Relaxed crystal structures

CuPSe (Pnma), relaxed in PBEsol:
{"group": "Pnma", "cell": {"a": 11.407, "b": 3.765, "c": 5.296}, "sites": [["Cu", "4c", 0.157, 0.25, 0.1035], ["P", "4c", 0.0127, 0.25, 0.3766], ["Se", "4c", 0.336, 0.25, 0.3321]]}
